Relaxed point defects in MgSc8Se2S14H6 (C2)

Each is one defect in a periodic cell, named by the atoms that it adds and removes. Nearby atoms may have rearranged, and its site needn't be the most stable one. Unless it was free, the lattice is the bulk crystal's, which may come from another functional.

Sc in place of one S atom (H12Mg2S27Sc17Se4, charge +2, atomic moments summing to 0.6 μB), loosely relaxed in r2SCAN:
62
Lattice="0 10.6338 0 10.8723 0 -0.0357 -0.1164 0 -10.8996" pbc="T T T"
Mg 5.323 5.482 -10.899
S 4.11 1.459 -9.716
S 9.547 6.769 -9.748
Sc 9.395 4.117 -9.633
Sc 3.852 9.499 -9.625
S 9.288 1.548 -9.496
Se 1.177 4.191 -9.491
Sc 6.739 1.598 -9.438
S 6.747 4.133 -9.356
Sc 1.318 6.832 -9.398
S 3.902 6.939 -9.409
S 1.309 9.455 -9.429
Se 6.638 9.458 -9.38
H 8.918 7.73 -9.037
H 3.455 2.329 -8.912
H 1.552 2.348 -7.565
H 7.57 6.587 -7.631
S 9.15 4.045 -6.971
S 6.712 1.435 -6.854
Sc 9.324 1.428 -6.92
Sc 3.781 6.65 -6.876
S 1.336 6.925 -6.887
Sc 1.037 9.407 -6.852
S 4.122 9.41 -6.879
S 9.379 9.471 -6.783
S 1.077 1.419 -6.697
Sc 6.506 3.999 -6.72
S 6.597 6.842 -6.728
Sc 6.85 9.55 -6.687
S 4.026 4.214 -6.632
H 9.946 4.773 -6.162
H 3.792 10.355 -5.962
H 7.337 8.969 -4.587
H 0.671 5.047 -4.443
S 9.515 1.368 -4.293
S 4.389 6.814 -4.321
S 1.125 9.631 -4.337
S 6.676 4.204 -4.216
Sc 9.527 9.334 -4.178
Sc 4.135 4.113 -4.079
Sc 7.03 6.643 -4.082
Sc 1.339 1.49 -4.037
S 3.849 1.615 -4.011
S 9.483 6.839 -4.04
S 1.482 4.128 -3.881
H 8.64 2.279 -3.777
H 3.788 7.809 -3.635
H 1.992 7.579 -1.898
H 7.625 2.223 -1.617
S 9.341 9.452 -1.576
S 1.417 1.559 -1.468
Sc 3.973 1.587 -1.517
S 3.974 4.143 -1.462
Sc 9.456 6.839 -1.528
S 6.867 6.921 -1.531
Se 9.546 4.199 -1.349
Se 4.237 9.547 -1.324
S 6.655 1.379 -1.189
Sc 1.342 4.126 -1.218
S 1.213 6.765 -1.16
Sc 6.851 9.413 -1.048
Mg 10.835 0.162 -0.082

Sc in place of one S atom (H12Mg2S27Sc17Se4, charge +4, atomic moments summing to 0.5 μB), loosely relaxed in r2SCAN:
62
Lattice="0 10.6338 0 10.8723 0 -0.0357 -0.1164 0 -10.8996" pbc="T T T"
S 9.522 6.717 -9.771
S 4.149 1.451 -9.712
Sc 9.392 4.092 -9.701
Sc 3.926 9.427 -9.666
S 6.738 4.036 -9.573
Se 1.157 4.18 -9.562
S 9.288 1.521 -9.462
Se 6.627 9.502 -9.517
Sc 6.747 1.457 -9.359
Sc 1.297 6.854 -9.418
S 3.872 6.879 -9.444
S 1.33 9.433 -9.44
H 8.691 7.615 -9.193
H 3.456 2.434 -9.091
H 1.739 2.447 -7.348
Sc 6.617 4.234 -7.108
H 7.554 7.542 -7.128
S 9.219 4.115 -6.999
S 3.805 9.407 -7.024
Sc 9.443 1.461 -6.921
Sc 3.844 6.8 -6.901
S 1.368 6.897 -6.903
Sc 1.163 9.395 -6.852
S 6.837 1.694 -6.806
S 1.146 1.456 -6.648
S 4.211 4.341 -6.564
H 10.023 5.111 -6.571
S 6.582 6.756 -6.6
S 9.529 9.659 -6.535
H 4.633 10.222 -6.348
H 0.982 4.797 -4.94
Sc 6.674 1.515 -4.257
S 1.437 9.522 -4.257
S 9.327 1.396 -4.196
S 4.298 6.709 -4.213
Sc 1.64 1.323 -4.097
Sc 3.959 4.165 -4.076
S 9.346 6.919 -4.059
Sc 9.907 9.358 -4.054
S 6.572 9.556 -4.052
S 4.142 1.611 -4.034
S 1.412 3.947 -3.968
Sc 6.919 7.006 -4.022
H 5.232 9.469 -3.893
H 9.468 2.392 -3.234
H 3.803 7.463 -3.202
H 1.817 7.562 -2.056
S 6.724 1.524 -1.563
S 1.452 1.557 -1.563
S 3.937 4.163 -1.513
Sc 9.418 6.8 -1.524
S 6.837 6.89 -1.517
S 9.414 9.42 -1.529
Sc 3.995 1.604 -1.396
H 7.682 2.492 -1.385
Se 9.5 4.11 -1.449
Se 4.196 9.602 -1.378
Sc 1.308 4.126 -1.26
S 1.17 6.737 -1.209
Sc 6.852 9.446 -1.196
Mg 0.018 0.132 -0.027
Mg 5.379 5.509 -0.04

Sc in place of one Se atom (H12Mg2S28Sc17Se3, charge +1, atomic moments summing to 1.3 μB), loosely relaxed in r2SCAN:
62
Lattice="0 10.6338 0 10.8723 0 -0.0357 -0.1164 0 -10.8996" pbc="T T T"
S 9.449 6.759 -9.782
S 4.189 1.307 -9.704
Sc 9.296 4.179 -9.741
Sc 1.109 7.202 -9.63
Sc 3.985 9.324 -9.64
Se 6.664 9.391 -9.556
S 9.397 1.622 -9.45
S 6.744 4.048 -9.493
S 3.702 6.636 -9.468
Sc 6.819 1.427 -9.438
H 8.496 7.674 -9.411
S 1.376 9.644 -9.409
H 3.555 2.018 -8.737
Sc 2.166 4.787 -8.365
H 7.235 7.627 -7.418
H 2.208 1.94 -7.239
S 9.307 4.057 -7.074
S 1.327 6.773 -7.062
S 3.826 9.377 -7
Sc 9.307 1.369 -6.892
S 6.821 1.528 -6.94
Sc 6.617 4.028 -6.868
Sc 3.928 6.829 -6.817
Sc 1.174 9.356 -6.771
S 4.02 4.196 -6.718
S 6.558 6.688 -6.72
S 9.552 9.552 -6.697
S 1.166 1.378 -6.6
H 4.624 10.234 -6.321
H 9.729 5.032 -6.24
H 0.683 4.854 -4.553
H 6.17 10.184 -4.592
S 9.686 1.368 -4.289
S 6.632 4.175 -4.333
S 4.2 6.694 -4.221
S 1.258 9.449 -4.212
Sc 4.145 4.039 -4.074
Sc 6.867 6.647 -4.088
S 9.375 6.818 -4.075
Sc 9.617 9.326 -4.147
Sc 1.455 1.29 -3.977
S 3.944 1.538 -3.997
S 1.481 4.005 -3.877
S 6.96 9.304 -3.948
H 9.136 2.328 -3.508
H 3.674 7.633 -3.397
H 1.63 7.598 -2.242
H 7.401 2.253 -1.847
Sc 9.43 6.744 -1.571
Sc 3.99 1.465 -1.502
S 6.86 6.79 -1.513
S 9.417 9.351 -1.517
S 1.432 1.56 -1.399
S 3.933 4.05 -1.446
Se 9.555 4.078 -1.425
Se 4.138 9.443 -1.361
Sc 1.329 4.125 -1.268
S 1.194 6.735 -1.285
Sc 6.802 9.354 -1.295
S 6.633 1.356 -1.193
Mg 10.811 0.146 -0.071
Mg 5.427 5.42 -0.061

Sc in place of one Se atom (H12Mg2S28Sc17Se3, charge +3, atomic moments summing to 1.1 μB), loosely relaxed in r2SCAN:
62
Lattice="0 10.6338 0 10.8723 0 -0.0357 -0.1164 0 -10.8996" pbc="T T T"
S 4.137 1.412 -9.773
S 9.578 6.714 -9.797
Sc 9.129 4.163 -9.725
Sc 4.038 9.419 -9.685
S 3.824 6.837 -9.56
Se 6.688 9.429 -9.606
Sc 6.764 1.422 -9.514
S 9.376 1.635 -9.489
S 6.663 4.078 -9.517
Sc 1.303 7.057 -9.542
S 1.363 9.511 -9.402
H 8.895 7.589 -9.02
H 3.659 2.335 -8.891
H 7.065 7.534 -7.711
H 2.368 1.296 -7.34
S 9.615 4.029 -7.107
Sc 9.192 1.288 -6.962
S 6.756 1.544 -6.99
Sc 3.887 6.747 -6.988
S 1.274 6.773 -7.017
S 3.768 9.364 -7.032
Sc 6.387 4.021 -6.938
S 3.874 4.151 -6.768
S 6.529 6.655 -6.827
Sc 1.125 9.34 -6.774
S 1.228 1.572 -6.671
Sc 1.377 4.289 -6.716
S 9.52 9.497 -6.736
H 9.218 5.038 -6.289
H 4.599 10.049 -6.222
H 6.376 10.251 -4.813
S 9.734 1.365 -4.399
S 6.621 4.245 -4.435
S 4.213 6.764 -4.368
S 1.287 9.407 -4.258
Sc 6.883 6.735 -4.184
Sc 9.619 9.315 -4.182
S 3.89 1.666 -4.067
S 1.327 4.209 -4.113
Sc 4.181 4.154 -4.096
H 0.383 5.226 -4.103
S 9.412 6.796 -4.096
Sc 1.467 1.188 -4
S 6.991 9.359 -4.012
H 3.425 7.67 -3.739
H 9.162 2.314 -3.625
H 7.514 2.303 -1.85
H 2.115 7.472 -1.795
Sc 4.033 1.544 -1.567
Sc 9.405 6.844 -1.585
S 6.865 6.859 -1.607
S 9.439 9.397 -1.562
S 1.435 1.564 -1.465
Sc 1.373 4.077 -1.489
S 3.918 4.144 -1.527
Se 9.629 4.167 -1.378
Se 4.154 9.546 -1.4
S 6.666 1.425 -1.276
Sc 6.815 9.431 -1.347
S 1.206 6.66 -1.208
Mg 10.836 0.133 -0.065
Mg 5.419 5.524 -0.13

Sc in place of one Se atom (H12Mg2S28Sc17Se3, charge +5), loosely relaxed in r2SCAN:
62
Lattice="0 10.6338 0 10.8723 0 -0.0357 -0.1164 0 -10.8996" pbc="T T T"
S 4.108 1.414 -9.837
Sc 4.062 9.457 -9.78
Sc 8.962 4.134 -9.688
S 9.629 6.641 -9.732
Se 6.689 9.413 -9.668
Sc 6.714 1.394 -9.567
S 3.803 6.871 -9.554
Sc 1.312 7.211 -9.585
S 6.542 4.053 -9.519
S 9.326 1.64 -9.44
S 1.38 9.602 -9.415
H 3.479 2.2 -8.939
H 9.149 7.489 -8.783
H 6.942 7.426 -7.854
S 9.643 3.931 -7.119
S 1.339 6.754 -7.071
S 3.782 9.403 -7.086
S 6.614 1.488 -7.015
Sc 6.299 3.947 -6.95
Sc 3.944 6.831 -6.996
Sc 9.018 1.235 -6.927
H 2.728 1.434 -6.889
S 6.582 6.57 -6.861
Sc 1.133 9.448 -6.775
S 9.554 9.478 -6.758
S 1.397 1.613 -6.687
S 3.802 4.235 -6.748
Sc 1.34 4.281 -6.576
H 9.288 4.912 -6.247
H 4.552 9.96 -6.133
H 6.463 10.163 -4.939
S 6.618 4.223 -4.481
S 9.706 1.341 -4.419
S 4.276 6.808 -4.383
S 1.324 9.427 -4.295
Sc 6.945 6.702 -4.196
Sc 9.667 9.29 -4.179
S 3.852 1.727 -4.089
Sc 4.189 4.191 -4.052
S 1.211 4.361 -4.106
H 0.185 5.393 -4.076
S 9.5 6.74 -4.065
S 7.04 9.313 -4.069
Sc 1.434 1.21 -4.005
H 3.602 7.752 -3.688
H 9.09 2.242 -3.623
H 7.439 2.346 -1.895
H 2.175 7.434 -1.733
Sc 4.015 1.531 -1.601
Sc 1.385 4.064 -1.598
S 6.891 6.85 -1.635
S 9.447 9.4 -1.577
S 1.408 1.58 -1.481
S 3.901 4.158 -1.52
Sc 9.416 6.871 -1.542
Se 4.149 9.527 -1.479
Sc 6.814 9.434 -1.415
S 6.642 1.427 -1.316
Se 9.688 4.191 -1.267
S 1.221 6.635 -1.195
Mg 5.4 5.571 -0.16
Mg 10.783 0.179 -0.071

Sc in place of one Se atom (H12Mg2S28Sc17Se3, charge -1), loosely relaxed in r2SCAN:
62
Lattice="0 10.6338 0 10.8723 0 -0.0357 -0.1164 0 -10.8996" pbc="T T T"
Mg 10.74 0.109 -10.906
S 9.595 6.726 -9.756
S 4.144 1.368 -9.724
Sc 9.333 4.164 -9.719
Sc 4.044 9.502 -9.718
Se 6.724 9.392 -9.598
Sc 6.665 1.428 -9.451
S 6.788 4.075 -9.451
S 3.904 6.8 -9.499
Sc 1.337 6.89 -9.486
S 9.396 1.602 -9.441
S 1.367 9.41 -9.426
H 8.696 7.616 -9.221
H 1.716 3.744 -9.024
H 2.276 3.244 -8.63
H 7.302 7.458 -7.535
Sc 1.49 3.989 -6.988
S 9.554 4.04 -7.009
S 1.383 6.61 -6.953
S 3.813 9.303 -7.041
Sc 9.397 1.256 -6.881
S 6.875 1.493 -6.917
Sc 6.627 3.971 -6.852
Sc 3.953 6.707 -6.93
Sc 1.183 9.402 -6.799
S 1.16 1.402 -6.663
S 4.047 4.13 -6.695
S 6.596 6.626 -6.725
S 9.551 9.421 -6.715
H 4.545 10.106 -6.237
H 9.546 5.053 -6.097
H 6.392 10.083 -4.828
S 9.669 1.281 -4.26
S 6.721 4.125 -4.293
S 4.295 6.702 -4.304
S 1.395 4.095 -4.151
H 0.425 5.061 -4.154
Sc 9.686 9.238 -4.156
S 1.324 9.415 -4.247
Sc 1.435 1.247 -4.08
Sc 4.243 4.066 -4.075
Sc 6.947 6.627 -4.091
S 9.495 6.706 -4.066
S 3.902 1.6 -3.973
S 7.052 9.264 -3.981
H 3.686 7.585 -3.469
H 8.957 2.073 -3.426
H 7.464 2.233 -1.91
H 2.035 7.478 -1.922
S 3.946 4.089 -1.474
Sc 9.49 6.74 -1.511
S 6.908 6.772 -1.514
S 9.482 9.33 -1.526
S 1.416 1.514 -1.446
Sc 4.017 1.451 -1.378
Se 9.583 4.045 -1.418
Sc 1.359 4.056 -1.439
Se 4.179 9.414 -1.447
Sc 6.849 9.36 -1.325
S 6.68 1.364 -1.225
S 1.266 6.63 -1.175
Mg 5.45 5.424 -0.033

Sc in place of one Se atom (H12Mg2S28Sc17Se3, charge +2, atomic moments summing to 0.6 μB), loosely relaxed in r2SCAN:
62
Lattice="0 10.6338 0 10.8723 0 -0.0357 -0.1164 0 -10.8996" pbc="T T T"
S 4.136 1.424 -9.798
Sc 9.255 4.182 -9.762
S 9.574 6.739 -9.796
Sc 3.992 9.404 -9.704
Se 6.651 9.456 -9.605
Sc 6.775 1.466 -9.521
S 9.385 1.626 -9.486
S 6.729 4.096 -9.515
S 3.847 6.823 -9.545
Sc 1.296 6.954 -9.538
S 1.345 9.46 -9.41
H 8.765 7.641 -9.177
H 3.588 2.368 -8.972
H 7.14 7.537 -7.651
H 2.348 1.292 -7.383
S 9.615 4.036 -7.089
Sc 9.187 1.307 -6.96
S 6.751 1.545 -6.993
Sc 3.893 6.743 -6.975
S 1.284 6.762 -6.982
S 3.757 9.356 -7.043
Sc 6.434 4.038 -6.94
S 3.904 4.153 -6.763
S 6.534 6.668 -6.806
Sc 1.108 9.328 -6.788
S 1.219 1.564 -6.692
Sc 1.387 4.273 -6.75
S 9.5 9.514 -6.725
H 9.206 5.031 -6.251
H 4.599 10.093 -6.292
H 6.317 10.253 -4.761
S 9.714 1.382 -4.389
S 6.628 4.237 -4.418
S 4.233 6.765 -4.349
S 1.272 9.446 -4.257
Sc 6.895 6.722 -4.159
Sc 9.614 9.328 -4.169
S 3.882 1.664 -4.071
S 1.368 4.141 -4.108
Sc 4.176 4.151 -4.09
S 9.413 6.815 -4.097
Sc 1.443 1.238 -3.988
H 0.423 5.132 -4.032
S 6.983 9.36 -3.999
H 3.481 7.673 -3.667
H 9.183 2.359 -3.616
H 7.502 2.3 -1.881
H 2.015 7.529 -1.924
Sc 4.022 1.538 -1.57
Sc 9.434 6.812 -1.575
S 6.877 6.852 -1.585
S 9.436 9.391 -1.551
S 3.938 4.133 -1.509
S 1.434 1.552 -1.443
Sc 1.364 4.095 -1.368
Se 9.588 4.122 -1.449
Se 4.152 9.528 -1.418
S 6.665 1.425 -1.279
Sc 6.818 9.426 -1.339
S 1.226 6.683 -1.216
Mg 10.847 0.116 -0.051
Mg 5.444 5.495 -0.105

Sc in place of one Se atom (H12Mg2S28Sc17Se3, charge +4, atomic moments summing to 0.6 μB), loosely relaxed in r2SCAN:
62
Lattice="0 10.6338 0 10.8723 0 -0.0357 -0.1164 0 -10.8996" pbc="T T T"
S 4.12 1.436 -9.806
Sc 8.997 4.14 -9.702
S 9.634 6.657 -9.74
Sc 4.067 9.47 -9.727
S 3.827 6.883 -9.561
Sc 1.327 7.174 -9.567
Se 6.693 9.414 -9.622
Sc 6.739 1.399 -9.528
S 9.349 1.635 -9.49
S 6.573 4.055 -9.514
S 1.376 9.576 -9.377
H 3.681 2.328 -8.881
H 9.121 7.501 -8.802
H 6.951 7.475 -7.802
H 2.315 1.295 -7.395
S 9.618 3.991 -7.13
S 1.361 6.748 -7.051
Sc 9.169 1.241 -6.968
S 6.735 1.497 -6.996
Sc 3.958 6.791 -7
S 3.759 9.395 -7.049
Sc 6.361 3.956 -6.926
S 3.848 4.198 -6.822
S 6.589 6.595 -6.828
S 1.198 1.543 -6.677
Sc 1.104 9.353 -6.731
S 9.52 9.446 -6.729
Sc 1.358 4.232 -6.614
H 9.259 5.003 -6.3
H 4.526 9.961 -6.1
H 6.443 10.239 -4.86
S 9.736 1.354 -4.413
S 6.596 4.251 -4.444
S 4.23 6.79 -4.393
Sc 6.906 6.715 -4.158
Sc 9.623 9.305 -4.157
S 1.294 9.394 -4.247
S 3.882 1.675 -4.1
Sc 4.131 4.162 -4.149
S 1.231 4.317 -4.133
Sc 1.472 1.181 -4.003
H 0.241 5.324 -4
S 9.449 6.774 -4.048
S 7.002 9.342 -4.026
H 3.434 7.703 -3.79
H 9.113 2.291 -3.667
H 7.516 2.316 -1.862
H 2.2 7.448 -1.703
Sc 4.046 1.568 -1.606
Sc 1.405 4.082 -1.613
S 3.921 4.168 -1.567
S 6.882 6.871 -1.596
S 9.446 9.412 -1.55
S 1.442 1.583 -1.482
Sc 9.412 6.876 -1.544
Sc 6.818 9.448 -1.367
Se 4.156 9.564 -1.425
S 6.668 1.436 -1.292
Se 9.685 4.206 -1.297
S 1.236 6.649 -1.188
Mg 5.402 5.54 -0.153
Mg 10.836 0.171 -0.078

Sc in place of one Mg atom (H12MgS28Sc17Se4, charge +1), loosely relaxed in r2SCAN:
62
Lattice="0 10.6338 0 10.8723 0 -0.0357 -0.1164 0 -10.8996" pbc="T T T"
S 9.556 6.712 -9.772
S 4.102 1.387 -9.747
Sc 9.37 4.105 -9.692
Sc 4.004 9.383 -9.665
Se 6.633 9.472 -9.551
S 9.315 1.507 -9.474
Se 1.164 4.143 -9.535
S 6.771 4.073 -9.453
S 3.88 6.833 -9.459
Sc 6.712 1.506 -9.4
Sc 1.325 6.779 -9.385
S 1.332 9.401 -9.444
H 8.761 7.579 -9.116
H 3.383 2.276 -9.044
H 1.768 2.352 -7.379
H 7.196 7.659 -7.413
S 9.239 4.031 -7.037
S 3.797 9.355 -7.017
Sc 9.297 1.386 -6.854
S 6.812 1.57 -6.915
Sc 3.877 6.693 -6.874
S 1.375 6.889 -6.903
Sc 6.58 4.08 -6.811
Sc 1.154 9.383 -6.764
S 1.094 1.417 -6.684
S 4.082 4.231 -6.671
S 6.536 6.736 -6.688
S 9.525 9.553 -6.694
H 10.09 4.885 -6.441
H 4.591 10.248 -6.398
H 0.671 4.88 -4.508
H 6.168 10.247 -4.524
S 9.665 1.408 -4.253
S 6.681 4.223 -4.267
S 4.224 6.732 -4.25
Sc 9.612 9.374 -4.175
S 1.242 9.545 -4.241
Sc 1.462 1.38 -4.082
Sc 4.184 4.074 -4.129
Sc 6.881 6.685 -4.063
S 3.949 1.564 -4.025
S 9.385 6.882 -4.039
S 1.522 4.028 -3.907
S 6.967 9.348 -3.921
H 9.018 2.351 -3.542
H 3.595 7.665 -3.507
H 7.391 2.282 -1.886
H 1.962 7.558 -1.9
Sc 9.436 6.763 -1.556
S 1.45 1.509 -1.465
Sc 4.053 1.506 -1.538
S 3.984 4.074 -1.487
S 6.88 6.83 -1.479
S 9.431 9.392 -1.492
Se 9.586 4.126 -1.414
Se 4.137 9.473 -1.387
Sc 1.384 4.106 -1.255
Sc 6.771 9.382 -1.276
S 6.661 1.391 -1.189
S 1.204 6.714 -1.171
Sc 0.005 0.116 -0.006
Mg 5.436 5.418 -0.02

H in place of one S atom (H13Mg2S27Sc16Se4, charge +1), loosely relaxed in r2SCAN:
62
Lattice="0 10.6338 0 10.8723 0 -0.0357 -0.1164 0 -10.8996" pbc="T T T"
S 4.072 1.413 -9.774
S 9.505 6.732 -9.801
Sc 9.335 4.095 -9.735
Sc 3.889 9.418 -9.675
Se 1.123 4.18 -9.587
S 9.276 1.532 -9.503
S 6.724 4.097 -9.479
S 3.847 6.859 -9.474
S 1.292 9.416 -9.469
Sc 6.711 1.527 -9.426
Sc 1.281 6.827 -9.425
Se 6.578 9.469 -9.449
H 8.711 7.606 -9.151
H 3.323 2.308 -9.106
H 1.773 2.35 -7.411
H 7.45 7.539 -7.185
S 9.205 4.066 -7.067
S 3.787 9.388 -7.025
Sc 9.279 1.424 -6.922
S 6.789 1.569 -6.942
Sc 3.845 6.744 -6.906
S 1.353 6.905 -6.924
Sc 1.146 9.407 -6.851
Sc 6.555 4.06 -6.848
S 1.069 1.438 -6.716
S 4.068 4.286 -6.68
S 6.541 6.73 -6.623
S 9.515 9.591 -6.606
H 10.002 4.956 -6.446
H 4.574 10.246 -6.355
H 0.811 4.887 -4.732
S 9.638 1.383 -4.282
S 6.675 4.035 -4.265
S 4.263 6.713 -4.256
S 1.357 9.524 -4.273
Sc 1.467 1.393 -4.102
Sc 4.142 4.031 -4.142
S 9.28 6.971 -4.081
Sc 9.828 9.41 -4.114
S 3.946 1.542 -4.045
S 1.499 4.044 -3.965
Sc 6.868 6.402 -4.039
H 6.974 9.342 -3.874
H 6.5 9.906 -3.919
H 9.225 2.326 -3.363
H 3.776 7.6 -3.33
H 1.877 7.61 -1.957
H 7.484 2.235 -1.805
Sc 9.391 6.844 -1.576
S 9.342 9.45 -1.558
S 1.402 1.538 -1.523
Sc 3.968 1.528 -1.547
S 3.939 4.097 -1.519
Se 9.52 4.185 -1.462
S 6.814 6.886 -1.527
Se 4.184 9.491 -1.402
Sc 1.32 4.107 -1.301
S 6.618 1.374 -1.223
S 1.154 6.745 -1.218
Sc 6.795 9.41 -1.071
Mg 10.836 0.148 -0.076
Mg 5.389 5.442 -0.047

H in place of one Se atom (H13Mg2S28Sc16Se3, charge +1), loosely relaxed in r2SCAN:
62
Lattice="0 10.6338 0 10.8723 0 -0.0357 -0.1164 0 -10.8996" pbc="T T T"
Mg -0.1 0.077 -10.868
H 0.657 4.777 -10.117
Sc 9.297 4.167 -9.753
S 9.523 6.753 -9.81
S 4.203 1.341 -9.637
Sc 4.034 9.344 -9.623
S 9.449 1.627 -9.472
S 6.78 4.048 -9.5
S 3.812 6.739 -9.498
Sc 1.262 6.899 -9.458
Se 6.707 9.394 -9.532
Sc 6.849 1.422 -9.412
S 1.384 9.392 -9.396
H 8.683 7.635 -9.214
H 3.717 2.172 -8.683
H 6.973 7.597 -7.596
S 9.3 4.117 -7.1
H 2.154 2.266 -7.001
S 1.318 6.791 -6.979
S 3.833 9.218 -6.982
Sc 9.415 1.464 -6.884
S 6.919 1.554 -6.925
Sc 3.817 6.545 -6.925
Sc 6.595 4.034 -6.842
S 4.057 4.07 -6.709
S 6.481 6.675 -6.735
Sc 1.201 9.333 -6.719
S 9.605 9.637 -6.675
S 1.224 1.377 -6.585
H 9.952 5.101 -6.45
H 4.685 9.948 -6.242
H 0.65 4.805 -4.535
H 6.138 10.324 -4.46
S 9.684 1.423 -4.251
S 6.638 4.262 -4.307
S 4.158 6.669 -4.299
S 1.261 9.451 -4.166
Sc 4.155 4.018 -4.134
Sc 6.829 6.733 -4.098
S 9.328 6.903 -4.087
Sc 9.609 9.402 -4.135
Sc 1.456 1.291 -3.95
S 3.947 1.529 -3.937
S 1.492 3.999 -3.862
S 6.945 9.377 -3.941
H 3.31 7.568 -3.754
H 9.143 2.35 -3.427
H 1.886 7.593 -1.987
H 7.485 2.275 -1.769
Sc 9.406 6.827 -1.603
S 6.851 6.835 -1.519
S 9.431 9.401 -1.502
Sc 4.005 1.542 -1.44
S 3.91 4.104 -1.449
Se 9.548 4.145 -1.45
S 1.435 1.585 -1.342
Sc 1.314 4.139 -1.268
Sc 6.822 9.397 -1.276
Se 4.168 9.518 -1.317
S 6.656 1.391 -1.178
S 1.176 6.747 -1.216
Mg 5.441 5.421 -0.056

H in place of one Mg atom (H13MgS28Sc16Se4, charge -1), loosely relaxed in r2SCAN:
62
Lattice="0 10.6338 0 10.8723 0 -0.0357 -0.1164 0 -10.8996" pbc="T T T"
H 0.528 9.877 -10.36
S 4.108 1.391 -9.799
S 9.558 6.69 -9.76
Sc 4.014 9.406 -9.759
Sc 9.386 4.036 -9.666
Se 6.613 9.486 -9.563
Se 1.206 4.082 -9.536
S 6.757 4.111 -9.462
S 3.881 6.839 -9.484
Sc 6.78 1.534 -9.412
S 9.27 1.564 -9.387
Sc 1.315 6.688 -9.422
S 1.336 9.34 -9.442
H 3.219 2.231 -9.205
H 8.985 7.57 -8.944
H 1.629 2.278 -7.54
H 7.164 7.703 -7.449
S 3.713 9.403 -7.083
S 9.206 4.075 -7
Sc 9.219 1.408 -6.891
S 6.708 1.581 -6.905
Sc 3.867 6.753 -6.897
S 1.369 6.922 -6.938
Sc 6.555 4.083 -6.843
S 1.029 1.427 -6.675
S 4.06 4.299 -6.676
S 6.523 6.774 -6.712
Sc 1.044 9.424 -6.742
S 9.445 9.561 -6.652
H 4.514 10.328 -6.519
H 9.784 4.956 -6.177
H 0.813 4.959 -4.641
H 6.124 10.21 -4.614
S 9.654 1.438 -4.255
S 6.681 4.251 -4.3
S 4.218 6.759 -4.267
S 1.228 9.559 -4.26
S 3.972 1.58 -4.091
Sc 4.184 4.08 -4.135
Sc 6.887 6.709 -4.079
S 9.384 6.879 -4.071
Sc 9.589 9.402 -4.067
Sc 1.457 1.41 -4.026
S 1.526 4.068 -3.941
S 6.933 9.372 -3.946
H 3.678 7.707 -3.454
H 9.11 2.364 -3.418
H 7.454 2.265 -1.853
H 2.042 7.595 -1.743
Sc 3.98 1.508 -1.586
Sc 9.433 6.873 -1.561
S 1.484 1.546 -1.535
S 4.003 4.097 -1.516
S 6.864 6.838 -1.506
S 9.4 9.373 -1.526
Se 9.592 4.189 -1.382
Se 4.164 9.462 -1.444
Sc 1.381 4.025 -1.285
Sc 6.885 9.412 -1.298
S 6.646 1.41 -1.197
S 1.211 6.691 -1.189
Mg 5.44 5.432 -0.047

H in place of one Sc atom (H13Mg2S28Sc15Se4, charge -2), loosely relaxed in r2SCAN:
62
Lattice="0 10.6338 0 10.8723 0 -0.0357 -0.1164 0 -10.8996" pbc="T T T"
Mg -0.103 0.098 -10.893
S 9.616 6.756 -9.758
S 4.15 1.441 -9.749
Sc 9.423 4.141 -9.654
Sc 4.037 9.43 -9.682
Se 6.668 9.522 -9.618
S 9.362 1.562 -9.463
S 6.79 4.116 -9.487
Se 1.207 4.18 -9.486
Sc 6.79 1.514 -9.443
Sc 1.38 6.86 -9.371
S 3.935 6.868 -9.449
S 1.396 9.444 -9.421
H 3.46 2.309 -8.98
H 8.912 7.597 -8.971
H 6.737 7.204 -7.948
H 1.707 2.424 -7.388
S 9.204 4.071 -6.988
S 3.851 9.384 -7.017
Sc 9.301 1.387 -6.878
S 6.809 1.625 -6.947
Sc 6.534 4.158 -6.893
S 1.413 6.937 -6.901
Sc 3.949 6.703 -6.816
Sc 1.184 9.434 -6.778
S 1.093 1.473 -6.652
S 4.037 4.201 -6.693
S 6.556 6.76 -6.694
S 9.557 9.572 -6.731
H 9.901 4.97 -6.263
H 4.719 10.095 -6.275
S 9.625 1.405 -4.257
S 6.654 4.108 -4.252
S 1.221 9.642 -4.258
H 6.818 0.161 -4.184
H 0.509 5.085 -4.176
S 3.972 6.83 -4.213
H 2.627 6.936 -4.191
Sc 9.546 9.252 -4.16
Sc 4.068 4.224 -4.136
Sc 1.389 1.439 -4.007
S 3.877 1.703 -4.026
S 9.668 6.837 -4.038
S 6.923 9.464 -4.031
S 1.426 4.113 -3.874
H 7.031 5.354 -3.905
H 8.946 2.392 -3.638
H 7.353 2.38 -1.87
H 2.091 7.495 -1.846
Sc 9.407 6.821 -1.631
Sc 4.025 1.548 -1.54
S 3.999 4.132 -1.47
S 6.905 6.861 -1.489
S 9.454 9.402 -1.514
S 1.452 1.543 -1.423
Se 9.609 4.152 -1.357
Sc 6.835 9.33 -1.421
Se 4.152 9.542 -1.384
S 6.662 1.421 -1.222
Sc 1.401 4.108 -1.208
S 1.237 6.733 -1.134
Mg 5.493 5.522 -0.065
